Relaxed crystal structures

RbMn6As7O24 (P21/m), relaxed in r2SCAN+U:
{"group": "P2_1/m", "cell": {"a": 5.548, "b": 27.746, "c": 6.825, "beta": 107.59}, "sites": [["Rb", "2e", 0.1932, 0.25, 0.0994], ["Mn", "4f", 0.2846, 0.0985, 0.4001], ["Mn", "4f", 0.3163, 0.5432, 0.8205], ["Mn", "4f", 0.3945, 0.6846, 0.2517], ["As", "2e", 0.0262, 0.25, 0.5666], ["As", "4f", 0.1846, 0.1127, 0.874], ["As", "4f", 0.2255, 0.5227, 0.3024], ["As", "4f", 0.273, 0.6639, 0.7264], ["O", "2e", 0.329, 0.25, 0.7029], ["O", "2e", 0.8087, 0.25, 0.6893], ["O", "4f", 0.0054, 0.7009, 0.5946], ["O", "4f", 0.0221, 0.6559, 0.1311], ["O", "4f", 0.0482, 0.0564, 0.8003], ["O", "4f", 0.0833, 0.0292, 0.3268], ["O", "4f", 0.1104, 0.6135, 0.7331], ["O", "4f", 0.351, 0.1233, 0.709], ["O", "4f", 0.3772, 0.0986, 0.1094], ["O", "4f", 0.3881, 0.5198, 0.1318], ["O", "4f", 0.3912, 0.5481, 0.5252], ["O", "4f", 0.4001, 0.6932, 0.9447], ["O", "4f", 0.4563, 0.6637, 0.5703]]}

Ba14Mn14WO31 (F23), relaxed in r2SCAN+U:
{"group": "F23", "cell": {"a": 16.446}, "sites": [["Ba", "16e", 0.3761, 0.3761, 0.3761], ["Ba", "16e", 0.6219, 0.6219, 0.6219], ["Ba", "24f", 0.2169, 0, 0], ["Mn", "16e", 0.1718, 0.1718, 0.1718], ["Mn", "16e", 0.8439, 0.8439, 0.8439], ["Mn", "24g", 0.0022, 0.25, 0.25], ["W", "4b", 0.5, 0.5, 0.5], ["O", "4c", 0.25, 0.25, 0.25], ["O", "24f", 0.3822, 0, 0], ["O", "48h", 0.2359, 0.1452, 0.0675], ["O", "48h", 0.1458, 0.2365, 0.9313]]}

Ba14Mn15GeO35 (F23), relaxed in r2SCAN+U:
{"group": "F23", "cell": {"a": 16.332}, "sites": [["Ba", "16e", 0.3822, 0.3822, 0.3822], ["Ba", "16e", 0.6197, 0.6197, 0.6197], ["Ba", "24f", 0.2092, 0, 0], ["Mn", "16e", 0.175, 0.175, 0.175], ["Mn", "16e", 0.8577, 0.8577, 0.8577], ["Mn", "24g", 0.0008, 0.25, 0.25], ["Mn", "4b", 0.5, 0.5, 0.5], ["Ge", "4a", 0, 0, 0], ["O", "4c", 0.25, 0.25, 0.25], ["O", "16e", 0.9376, 0.9376, 0.9376], ["O", "24f", 0.3787, 0, 0], ["O", "48h", 0.2347, 0.1571, 0.0676], ["O", "48h", 0.1563, 0.2358, 0.9338]]}

BaMn2O5 (R-3m), relaxed in r2SCAN+U:
{"group": "R-3m", "cell": {"a": 5.719, "c": 43.134}, "sites": [["Ba", "6c", 0, 0, 0.3053], ["Ba", "6c", 0, 0, 0.4211], ["Mn", "3a", 0, 0, 0], ["Mn", "6c", 0, 0, 0.0558], ["Mn", "6c", 0, 0, 0.1116], ["Mn", "9d", 0.5, 0, 0.5], ["O", "18h", 0.1483, 0.8517, 0.028], ["O", "18h", 0.8553, 0.1447, 0.0847], ["O", "18h", 0.1498, 0.8502, 0.1416], ["O", "6c", 0, 0, 0.189]]}

Ba8Mn13Ge3O40 (P2/m), relaxed in r2SCAN+U:
{"group": "P2/m", "cell": {"a": 9.917, "b": 5.726, "c": 14.803, "beta": 102.96}, "sites": [["Ba", "2m", 0.3047, 0, 0.9098], ["Ba", "2n", 0.8046, 0.5, 0.9172], ["Ba", "2m", 0.4188, 0, 0.2562], ["Ba", "2n", 0.9198, 0.5, 0.2601], ["Mn", "1a", 0, 0, 0], ["Mn", "2m", 0.0555, 0, 0.1671], ["Mn", "2m", 0.111, 0, 0.3341], ["Mn", "2n", 0.5563, 0.5, 0.1688], ["Mn", "1c", 0, 0, 0.5], ["Mn", "1h", 0.5, 0.5, 0.5], ["Mn", "4o", 0.2492, 0.2491, 0.4988], ["Ge", "1e", 0.5, 0.5, 0], ["Ge", "2n", 0.6122, 0.5, 0.3363], ["O", "2m", 0.1758, 0, 0.0846], ["O", "4o", 0.9539, 0.222, 0.084], ["O", "2m", 0.9398, 0, 0.2539], ["O", "4o", 0.1562, 0.2165, 0.254], ["O", "2m", 0.2912, 0, 0.4245], ["O", "4o", 0.0666, 0.2246, 0.4247], ["O", "2m", 0.189, 0, 0.5659], ["O", "2n", 0.6765, 0.5, 0.0839], ["O", "4o", 0.4538, 0.7224, 0.084], ["O", "2n", 0.439, 0.5, 0.2547], ["O", "4o", 0.6584, 0.7192, 0.2548], ["O", "2n", 0.7897, 0.5, 0.4245], ["O", "4o", 0.5672, 0.7225, 0.4243], ["O", "2n", 0.6888, 0.5, 0.5671]]}

Ba8Mn13Ge3O40 (P-1), relaxed in r2SCAN+U:
{"group": "P-1", "cell": {"a": 9.904, "b": 5.724, "c": 14.796, "alpha": 78.79, "beta": 83.77, "gamma": 90.03}, "sites": [["Ba", "2i", 0.6489, 0.9548, 0.0909], ["Ba", "2i", 0.1546, 0.4586, 0.0833], ["Ba", "2i", 0.2885, 0.8712, 0.2586], ["Ba", "2i", 0.7898, 0.3697, 0.2605], ["Mn", "1a", 0, 0, 0], ["Mn", "1e", 0.5, 0.5, 0], ["Mn", "2i", 0.9715, 0.9172, 0.166], ["Mn", "2i", 0.4716, 0.4172, 0.1666], ["Mn", "2i", 0.9429, 0.8326, 0.3354], ["Mn", "2i", 0.7516, 0.7502, 0.4995], ["Mn", "1b", 0, 0, 0.5], ["Mn", "1g", 0, 0.5, 0.5], ["Mn", "1f", 0.5, 0, 0.5], ["Ge", "1h", 0.5, 0.5, 0.5], ["Ge", "2i", 0.4434, 0.3341, 0.3346], ["O", "2i", 0.1338, 0.9579, 0.0848], ["O", "2i", 0.9115, 0.181, 0.0834], ["O", "2i", 0.9114, 0.7357, 0.0837], ["O", "2i", 0.6342, 0.4582, 0.0842], ["O", "2i", 0.4116, 0.6811, 0.0833], ["O", "2i", 0.4114, 0.236, 0.0838], ["O", "2i", 0.8127, 0.8734, 0.2537], ["O", "2i", 0.0282, 0.0889, 0.2544], ["O", "2i", 0.0282, 0.6574, 0.2546], ["O", "2i", 0.3107, 0.3744, 0.2533], ["O", "2i", 0.5305, 0.5935, 0.2536], ["O", "2i", 0.5302, 0.155, 0.254], ["O", "2i", 0.0782, 0.7878, 0.425], ["O", "2i", 0.8532, 0.0127, 0.4254], ["O", "2i", 0.8532, 0.5621, 0.4254], ["O", "2i", 0.5786, 0.29, 0.4242], ["O", "2i", 0.3559, 0.5129, 0.4237], ["O", "2i", 0.3554, 0.0671, 0.4236], ["O", "2i", 0.5941, 0.783, 0.4333], ["O", "2i", 0.094, 0.2837, 0.4331]]}

Ba8Mn13Pt3O40 (P2/m), relaxed in r2SCAN+U:
{"group": "P2/m", "cell": {"a": 9.922, "b": 5.714, "c": 15.06, "beta": 100.95}, "sites": [["Ba", "2m", 0.301, 0, 0.9106], ["Ba", "2n", 0.8031, 0.5, 0.9185], ["Ba", "2m", 0.4264, 0, 0.2613], ["Ba", "2n", 0.9248, 0.5, 0.2624], ["Mn", "1a", 0, 0, 0], ["Mn", "2m", 0.0591, 0, 0.1652], ["Mn", "2m", 0.1119, 0, 0.3305], ["Mn", "2n", 0.5624, 0.5, 0.1699], ["Mn", "1c", 0, 0, 0.5], ["Mn", "1h", 0.5, 0.5, 0.5], ["Mn", "4o", 0.246, 0.2492, 0.4918], ["Pt", "1e", 0.5, 0.5, 0], ["Pt", "2n", 0.6232, 0.5, 0.342], ["O", "2m", 0.1754, 0, 0.0783], ["O", "4o", 0.9576, 0.2215, 0.0856], ["O", "2m", 0.9442, 0, 0.2536], ["O", "4o", 0.1589, 0.2161, 0.25], ["O", "2m", 0.2894, 0, 0.4176], ["O", "4o", 0.0658, 0.2227, 0.4217], ["O", "2m", 0.1861, 0, 0.5597], ["O", "2n", 0.6842, 0.5, 0.0844], ["O", "4o", 0.4586, 0.7282, 0.0936], ["O", "2n", 0.4464, 0.5, 0.2551], ["O", "4o", 0.6651, 0.7223, 0.249], ["O", "2n", 0.8033, 0.5, 0.4358], ["O", "4o", 0.5743, 0.7335, 0.4333], ["O", "2n", 0.6846, 0.5, 0.5705]]}

Ba8Mn13Pd3O40 (P2/m), relaxed in r2SCAN+U:
{"group": "P2/m", "cell": {"a": 9.907, "b": 5.717, "c": 15.026, "beta": 102.19}, "sites": [["Ba", "2m", 0.3048, 0, 0.9164], ["Ba", "2n", 0.8051, 0.5, 0.9171], ["Ba", "2m", 0.4243, 0, 0.264], ["Ba", "2n", 0.9209, 0.5, 0.2626], ["Mn", "1a", 0, 0, 0], ["Mn", "2m", 0.0559, 0, 0.1659], ["Mn", "2m", 0.1094, 0, 0.3317], ["Mn", "2n", 0.5584, 0.5, 0.1691], ["Mn", "1c", 0, 0, 0.5], ["Mn", "1h", 0.5, 0.5, 0.5], ["Mn", "4o", 0.2471, 0.2494, 0.494], ["Pd", "1e", 0.5, 0.5, 0], ["Pd", "2n", 0.6178, 0.5, 0.3407], ["O", "2m", 0.1753, 0, 0.0821], ["O", "4o", 0.9548, 0.2216, 0.084], ["O", "2m", 0.9399, 0, 0.2524], ["O", "4o", 0.156, 0.2163, 0.2518], ["O", "2m", 0.2888, 0, 0.4198], ["O", "4o", 0.0646, 0.2229, 0.4224], ["O", "2m", 0.1882, 0, 0.5616], ["O", "2n", 0.6829, 0.5, 0.0874], ["O", "4o", 0.4549, 0.7284, 0.0903], ["O", "2n", 0.4403, 0.5, 0.2524], ["O", "4o", 0.6603, 0.7214, 0.25], ["O", "2n", 0.8007, 0.5, 0.4339], ["O", "4o", 0.5703, 0.733, 0.4317], ["O", "2n", 0.687, 0.5, 0.5695]]}

Ba8Mn13Pd3O40 (P2/m), relaxed in HSE06:
{"group": "P2/m", "cell": {"a": 9.898, "b": 5.703, "c": 14.929, "beta": 101.18}, "sites": [["Ba", "2m", 0.3021, 0, 0.9131], ["Ba", "2n", 0.8033, 0.5, 0.9179], ["Ba", "2m", 0.4283, 0, 0.2655], ["Ba", "2n", 0.9258, 0.5, 0.2657], ["Mn", "1a", 0, 0, 0], ["Mn", "2m", 0.0591, 0, 0.1656], ["Mn", "2m", 0.1128, 0, 0.3312], ["Mn", "2n", 0.562, 0.5, 0.1691], ["Mn", "1c", 0, 0, 0.5], ["Mn", "1h", 0.5, 0.5, 0.5], ["Mn", "4o", 0.2471, 0.2494, 0.4939], ["Pd", "1e", 0.5, 0.5, 0], ["Pd", "2n", 0.6216, 0.5, 0.3408], ["O", "2m", 0.1746, 0, 0.0787], ["O", "4o", 0.9581, 0.2199, 0.0858], ["O", "2m", 0.9459, 0, 0.2545], ["O", "4o", 0.1591, 0.2144, 0.251], ["O", "2m", 0.2897, 0, 0.42], ["O", "4o", 0.0674, 0.2217, 0.4231], ["O", "2m", 0.1862, 0, 0.5606], ["O", "2n", 0.6819, 0.5, 0.0835], ["O", "4o", 0.4589, 0.7256, 0.0922], ["O", "2n", 0.4475, 0.5, 0.255], ["O", "4o", 0.6639, 0.7189, 0.2497], ["O", "2n", 0.8012, 0.5, 0.4342], ["O", "4o", 0.5732, 0.7308, 0.4322], ["O", "2n", 0.6849, 0.5, 0.5687]]}

Ba8Mn13Pd3O40 (P-1), relaxed in r2SCAN+U:
{"group": "P-1", "cell": {"a": 9.907, "b": 5.755, "c": 14.968, "alpha": 78.8, "beta": 84.3, "gamma": 89.55}, "sites": [["Ba", "2i", 0.6525, 0.9586, 0.0802], ["Ba", "2i", 0.1505, 0.4558, 0.0858], ["Ba", "2i", 0.2863, 0.867, 0.2681], ["Ba", "2i", 0.7842, 0.3629, 0.2636], ["Mn", "1a", 0, 0, 0], ["Mn", "1e", 0.5, 0.5, 0], ["Mn", "2i", 0.9695, 0.9126, 0.1663], ["Mn", "2i", 0.9405, 0.8239, 0.3324], ["Mn", "2i", 0.4381, 0.3298, 0.3411], ["Mn", "2i", 0.7486, 0.7454, 0.4961], ["Mn", "1g", 0, 0.5, 0.5], ["Mn", "1f", 0.5, 0, 0.5], ["Mn", "1h", 0.5, 0.5, 0.5], ["Pd", "1b", 0, 0, 0.5], ["Pd", "2i", 0.4675, 0.4142, 0.1709], ["O", "2i", 0.1317, 0.9544, 0.0863], ["O", "2i", 0.9101, 0.177, 0.0832], ["O", "2i", 0.9117, 0.7371, 0.0814], ["O", "2i", 0.636, 0.4565, 0.0837], ["O", "2i", 0.4087, 0.6875, 0.0787], ["O", "2i", 0.4092, 0.2344, 0.0788], ["O", "2i", 0.8098, 0.8673, 0.2509], ["O", "2i", 0.0251, 0.0811, 0.2543], ["O", "2i", 0.0266, 0.6506, 0.2526], ["O", "2i", 0.3031, 0.3705, 0.2616], ["O", "2i", 0.5247, 0.588, 0.2638], ["O", "2i", 0.5248, 0.1459, 0.2644], ["O", "2i", 0.0779, 0.7768, 0.4215], ["O", "2i", 0.848, 0.004, 0.4199], ["O", "2i", 0.8535, 0.5574, 0.4234], ["O", "2i", 0.5765, 0.2858, 0.4266], ["O", "2i", 0.3516, 0.5133, 0.4278], ["O", "2i", 0.3506, 0.0645, 0.4286], ["O", "2i", 0.5901, 0.7821, 0.4325], ["O", "2i", 0.0991, 0.2935, 0.4342]]}

Ba8Mn13Pd3O40 (P-1), relaxed in r2SCAN+U:
{"group": "P-1", "cell": {"a": 10.094, "b": 5.74, "c": 14.832, "alpha": 79.01, "beta": 82.99, "gamma": 89.49}, "sites": [["Ba", "2i", 0.654, 0.9561, 0.0844], ["Ba", "2i", 0.1546, 0.4558, 0.0847], ["Ba", "2i", 0.2932, 0.8686, 0.2625], ["Ba", "2i", 0.7936, 0.3634, 0.2608], ["Mn", "1a", 0, 0, 0], ["Mn", "1e", 0.5, 0.5, 0], ["Mn", "2i", 0.9758, 0.9121, 0.165], ["Mn", "2i", 0.476, 0.4153, 0.1669], ["Mn", "2i", 0.9494, 0.8221, 0.3333], ["Mn", "2i", 0.4521, 0.3322, 0.3336], ["Mn", "1g", 0, 0.5, 0.5], ["Mn", "1f", 0.5, 0, 0.5], ["Mn", "1h", 0.5, 0.5, 0.5], ["Pd", "1b", 0, 0, 0.5], ["Pd", "2i", 0.7476, 0.7431, 0.4993], ["O", "2i", 0.1348, 0.9564, 0.0808], ["O", "2i", 0.9136, 0.1772, 0.086], ["O", "2i", 0.9156, 0.7335, 0.0827], ["O", "2i", 0.6345, 0.457, 0.0811], ["O", "2i", 0.4146, 0.6788, 0.0858], ["O", "2i", 0.4153, 0.2358, 0.0845], ["O", "2i", 0.8205, 0.8645, 0.2535], ["O", "2i", 0.0329, 0.0803, 0.253], ["O", "2i", 0.0349, 0.6503, 0.2502], ["O", "2i", 0.3213, 0.3726, 0.255], ["O", "2i", 0.5354, 0.5876, 0.2523], ["O", "2i", 0.5357, 0.1554, 0.2518], ["O", "2i", 0.0819, 0.7752, 0.4213], ["O", "2i", 0.8563, 0.0095, 0.4183], ["O", "2i", 0.8626, 0.5512, 0.421], ["O", "2i", 0.5809, 0.2856, 0.4251], ["O", "2i", 0.364, 0.5213, 0.4208], ["O", "2i", 0.3631, 0.0626, 0.4216], ["O", "2i", 0.5879, 0.7818, 0.4315], ["O", "2i", 0.095, 0.2938, 0.4306]]}

Ba8Mn13Pd3O40 (P2/m), relaxed in r2SCAN+U:
{"group": "P2/m", "cell": {"a": 9.922, "b": 5.716, "c": 14.018, "beta": 90.09}, "sites": [["Ba", "2m", 0.6669, 0, 0.0821], ["Ba", "2n", 0.1664, 0.5, 0.0828], ["Ba", "2m", 0.3324, 0, 0.2539], ["Ba", "2n", 0.8333, 0.5, 0.2536], ["Mn", "1a", 0, 0, 0], ["Mn", "1e", 0.5, 0.5, 0], ["Mn", "2m", 0.0003, 0, 0.1743], ["Mn", "2m", 0, 0, 0.3501], ["Mn", "2n", 0.4998, 0.5, 0.1719], ["Mn", "1g", 0.5, 0, 0.5], ["Mn", "4o", 0.2503, 0.2479, 0.5001], ["Pd", "1f", 0, 0.5, 0.5], ["Pd", "2n", 0.4997, 0.5, 0.3533], ["O", "2m", 0.1485, 0, 0.0864], ["O", "4o", 0.9259, 0.2229, 0.0862], ["O", "2n", 0.6488, 0.5, 0.0855], ["O", "4o", 0.4255, 0.7237, 0.0852], ["O", "2m", 0.8578, 0, 0.2621], ["O", "4o", 0.0715, 0.2142, 0.2625], ["O", "2n", 0.3534, 0.5, 0.2572], ["O", "4o", 0.5728, 0.7196, 0.2577], ["O", "2m", 0.1727, 0, 0.4255], ["O", "4o", 0.9083, 0.2534, 0.4221], ["O", "2n", 0.6782, 0.5, 0.426], ["O", "4o", 0.4105, 0.7679, 0.4262], ["O", "2m", 0.6657, 0, 0.433], ["O", "2n", 0.1742, 0.5, 0.4312]]}
